Relaxed surfaces of LuScSeS (R3m)

Miller indices refer to the conventional cell with roughly a = 3.7 Å, c = 20.0 Å. A slab's termination, or an adsorbate's site, needn't be the most stable one. Unless it was free, the lattice is the bulk crystal's, which may come from another functional.

A (01-12) slab (3 Lu, 3 S, 3 Sc and 3 Se atoms), relaxed in RPBE with the first 7 atoms held:
12
Lattice="3.7909 0 0 0 7.0343 0 0 0 23.0994" pbc="T T F"
Se 0 1.047 6.27
Lu 1.895 6.157 6.953
S 0 4.294 7.303
Sc 1.895 2.49 7.943
Se 1.895 0.055 9.49
Lu 0 4.981 9.951
S 1.895 3.217 10.525
Sc 0 1.49 11.154
Se 0 6.031 12.641
Lu 1.895 3.905 13.007
Sc 1.895 0.582 13.831
S 0 2.305 13.909

A (01-12) slab with N added as an adsorbate (6 Lu, 1 N, 6 S, 6 Sc and 6 Se atoms), relaxed in RPBE with the first 14 atoms held:
25
Lattice="-7.5819 0 0 -3.7909 -7.0343 0 0 0 23.0994" pbc="T T F"
Se -7.582 -5.988 6.27
Se -3.791 -5.988 6.27
Lu -5.686 -0.878 6.953
Lu -1.895 -0.878 6.953
S -7.582 -2.741 7.303
S -3.791 -2.741 7.303
Sc -9.477 -4.544 7.943
Sc -5.686 -4.544 7.943
Se -9.477 -6.979 9.49
Se -5.686 -6.979 9.49
Lu -7.582 -2.053 9.951
Lu -3.791 -2.053 9.951
S -9.477 -3.817 10.525
S -5.686 -3.817 10.525
Sc -7.582 -5.472 11.075
Sc -3.791 -5.509 11.211
Se -3.791 -0.907 12.479
Se -7.582 -0.929 12.858
Lu -5.61 -3.018 12.955
Lu -1.972 -3.019 12.955
S -7.582 -4.538 13.659
S -3.791 -4.673 13.96
Sc -9.099 -6.482 14.307
Sc -6.066 -6.482 14.309
N -7.583 -6.991 15.344

A (01-12) slab with N added as an adsorbate (6 Lu, 1 N, 6 S, 6 Sc and 6 Se atoms), relaxed in RPBE with the first 14 atoms held:
25
Lattice="-7.5819 0 0 -3.7909 -7.0343 0 0 0 23.0994" pbc="T T F"
Se -7.582 -5.988 6.27
Se -3.791 -5.988 6.27
Lu -5.686 -0.878 6.953
Lu -1.895 -0.878 6.953
S -7.582 -2.741 7.303
S -3.791 -2.741 7.303
Sc -9.477 -4.544 7.943
Sc -5.686 -4.544 7.943
Se -9.477 -6.979 9.49
Se -5.686 -6.979 9.49
Lu -7.582 -2.053 9.951
Lu -3.791 -2.053 9.951
S -9.477 -3.817 10.525
S -5.686 -3.817 10.525
Sc -7.637 -5.507 11.118
Sc -3.736 -5.508 11.119
Se -7.528 -0.946 12.56
Se -3.836 -0.945 12.56
Lu -5.682 -3.092 12.963
Sc -9.474 -6.392 13.768
Lu -1.892 -2.703 13.808
S -7.585 -4.683 13.885
S -3.78 -4.683 13.886
Sc -5.68 -6.61 14.205
N -1.891 -1.183 15.152

A (01-12) slab (6 Lu, 6 S, 6 Sc and 6 Se atoms), relaxed in RPBE with the first 14 atoms held:
24
Lattice="-7.5819 0 0 -3.7909 -7.0343 0 0 0 23.0994" pbc="T T F"
Se -7.582 -5.988 6.27
Se -3.791 -5.988 6.27
Lu -5.686 -0.878 6.953
Lu -1.895 -0.878 6.953
S -7.582 -2.741 7.303
S -3.791 -2.741 7.303
Sc -9.477 -4.544 7.943
Sc -5.686 -4.544 7.943
Se -9.477 -6.979 9.49
Se -5.686 -6.979 9.49
Lu -7.582 -2.053 9.951
Lu -3.791 -2.053 9.951
S -9.477 -3.817 10.525
S -5.686 -3.817 10.525
Sc -7.582 -5.547 11.156
Sc -3.791 -5.548 11.155
Se -7.582 -1.004 12.638
Se -3.791 -1.004 12.638
Lu -5.687 -3.127 13.008
Lu -1.895 -3.127 13.008
Sc -9.478 -6.454 13.827
Sc -5.687 -6.454 13.828
S -7.582 -4.728 13.915
S -3.791 -4.728 13.914

A (01-15) slab (3 Lu, 3 S, 3 Sc and 3 Se atoms), relaxed in RPBE with the first 7 atoms held:
12
Lattice="3.7909 0 0 1.8955 8.6389 0 0 0 20.8357" pbc="T T F"
S 1.895 4.671 6.245
Sc 3.791 2.917 6.546
Se 3.791 0.09 6.669
Lu 3.791 6.543 6.689
Sc 1.895 0.792 8.911
S 3.791 2.619 8.992
Lu 1.895 4.472 9.094
Se 3.791 6.661 9.393
Sc 1.895 7.495 11.198
Lu 3.791 2.548 11.558
S 1.895 0.605 11.778
Se 1.895 4.595 11.983

A (01-15) slab (3 Lu, 3 S, 3 Sc and 3 Se atoms), relaxed in RPBE with the first 5 atoms held:
12
Lattice="3.7909 0 0 1.8955 8.6389 0 0 0 20.8357" pbc="T T F"
Se 1.895 4.581 6.342
S 1.895 0.597 6.558
Lu 3.791 2.542 6.778
Sc 1.895 7.483 7.127
Se 3.791 6.604 8.911
Lu 1.895 4.463 9.248
S 3.791 2.566 9.304
Sc 1.895 0.711 9.47
Lu 3.791 6.476 11.646
Se 3.791 0.035 11.668
Sc 3.791 2.855 11.761
S 1.895 4.601 12.093

A (01-15) slab with N added as an adsorbate (6 Lu, 1 N, 6 S, 6 Sc and 6 Se atoms), relaxed in RPBE with the first 10 atoms held:
25
Lattice="7.5819 0 0 1.8955 8.6389 0 0 0 20.8357" pbc="T T F"
Se 1.895 4.581 6.342
Se 5.686 4.581 6.342
S 1.895 0.597 6.558
S 5.686 0.597 6.558
Lu 3.791 2.542 6.778
Lu 7.582 2.542 6.778
Sc 1.895 7.483 7.127
Sc 5.686 7.483 7.127
Se 3.791 6.604 8.911
Se 7.582 6.604 8.911
S 3.578 2.53 9.266
S 7.78 2.542 9.272
Lu 1.889 4.55 9.293
Lu 5.684 4.342 9.374
Sc 1.864 0.634 9.532
Sc 5.699 0.962 9.769
N 5.684 2.696 11.037
Se 3.722 0.079 11.693
Lu 7.487 6.521 11.747
Se 0.048 0.015 11.777
Sc 3.925 2.952 11.828
Lu 3.887 6.464 11.757
Sc 7.426 2.949 11.855
S 1.883 4.709 12.108
S 5.714 5.008 13.07

A (01-15) slab (6 Lu, 6 S, 6 Sc and 6 Se atoms), relaxed in RPBE with the first 10 atoms held:
24
Lattice="7.5819 0 0 1.8955 8.6389 0 0 0 20.8357" pbc="T T F"
Se 1.895 4.581 6.342
Se 5.686 4.581 6.342
S 1.895 0.597 6.558
S 5.686 0.597 6.558
Lu 3.791 2.542 6.778
Lu 7.582 2.542 6.778
Sc 1.895 7.483 7.127
Sc 5.686 7.483 7.127
Se 3.791 6.604 8.911
Se 7.582 6.604 8.911
Lu 1.895 4.468 9.248
S 3.79 2.566 9.303
S 7.583 2.566 9.304
Lu 5.687 4.468 9.252
Sc 1.895 0.709 9.474
Sc 5.688 0.708 9.475
Lu 3.792 6.469 11.643
Lu 7.581 6.47 11.644
Se 3.791 0.032 11.668
Se 7.583 0.032 11.67
Sc 3.793 2.853 11.76
Sc 7.579 2.852 11.761
S 1.895 4.592 12.089
S 5.688 4.594 12.094
